Relaxed structures: Pm-3m Na3OCl(110) on F-43m AlSb(110)

1 cell of Na3OCl(110) on 1 of AlSb(110), with [001] along [1-10]; the film is strained by −1.7% and −1.7% in the plane and +1.2% along its normal. The learned potential PET-MAD placed the film on the substrate, for up to three pairs of terminations. DFT then relaxed up to 6 Å on each side of the interface, with the rest of the substrate held and the rest of the film rigid, and the same atoms of each slab alone.

The interface (11 Al, 6 Cl, 18 Na, 6 O and 11 Sb atoms), relaxed in r2SCAN+rVV10:
52
Lattice="4.3594 0 0 0 6.1652 0 0 0 56" pbc="T T F"
Sb 2.175 1.735 7.193
Al 4.353 0.486 8.003
Al 2.182 3.056 9.52
Sb 0.002 4.606 9.659
Al 4.359 0.02 11.819
Sb 2.181 1.57 11.773
Al 2.18 3.083 13.976
Sb 0 4.624 13.976
Al 0 0 16.155
Sb 2.18 1.541 16.155
Al 2.18 3.083 18.335
Sb 0 4.624 18.335
Al 0 0 20.515
Sb 2.18 1.541 20.515
Al 2.18 3.083 22.695
Sb 0 4.624 22.695
Sb 2.177 1.511 24.823
Al 4.357 6.142 24.913
Al 2.176 3.077 26.953
Sb 4.356 4.623 27.144
Sb 2.174 1.557 29.092
Al 4.354 0.073 29.385
Na 4.354 3.343 30.287
O 4.354 5.509 30.998
Na 2.175 5.745 31.409
Cl 2.175 3.137 32.455
Na 4.354 4.602 33.341
Na 4.355 1.674 33.478
Cl 2.174 0.082 34.77
Na 2.175 3.229 35.121
O 4.355 3.187 35.125
Na 4.355 1.65 36.67
Na 4.355 4.732 36.67
Na 2.175 0.108 38.256
O 4.355 0.108 38.256
Cl 2.175 3.191 38.256
Na 4.355 1.65 39.842
Na 4.355 4.732 39.842
Cl 2.175 0.108 41.428
Na 2.175 3.191 41.428
O 4.355 3.191 41.428
Na 4.355 1.65 43.013
Na 4.355 4.732 43.013
Cl 2.175 3.232 44.545
Na 2.178 0.066 44.621
O 4.357 0.123 44.618
Na 4.357 1.891 45.956
Na 4.355 4.87 46.359
Cl 2.177 0.103 47.678
O 4.357 3.129 47.794
Na 2.178 3.485 47.987
Na 4.358 1.244 48.813

The strained slab of Pm-3m Na3OCl(110) alone (6 Cl, 18 Na and 6 O atoms), relaxed in r2SCAN+rVV10:
30
Lattice="4.3594 0 0 0 6.1652 0 0 0 32" pbc="T T F"
Na 4.357 4.281 7.037
Na 2.176 0.392 7.823
O 4.356 0.026 8.024
Cl 2.177 3.169 8.126
Na 4.355 1.764 9.465
Na 4.354 4.968 9.877
Na 2.175 3.125 11.214
O 4.355 3.185 11.207
Cl 2.176 0.122 11.306
Na 4.355 1.63 12.828
Na 4.355 4.713 12.828
Na 2.175 0.089 14.414
O 4.355 0.089 14.414
Cl 2.175 3.171 14.414
Na 4.355 1.63 15.999
Na 4.355 4.713 15.999
Cl 2.175 0.089 17.585
Na 2.175 3.171 17.585
O 4.355 3.171 17.585
Na 4.355 1.63 19.171
Na 4.355 4.713 19.171
Cl 2.175 3.212 20.703
Na 2.178 0.046 20.779
O 4.357 0.104 20.775
Na 4.356 1.871 22.114
Na 4.354 4.851 22.517
Cl 2.177 0.083 23.836
O 4.357 3.109 23.951
Na 2.178 3.466 24.145
Na 4.358 1.224 24.97
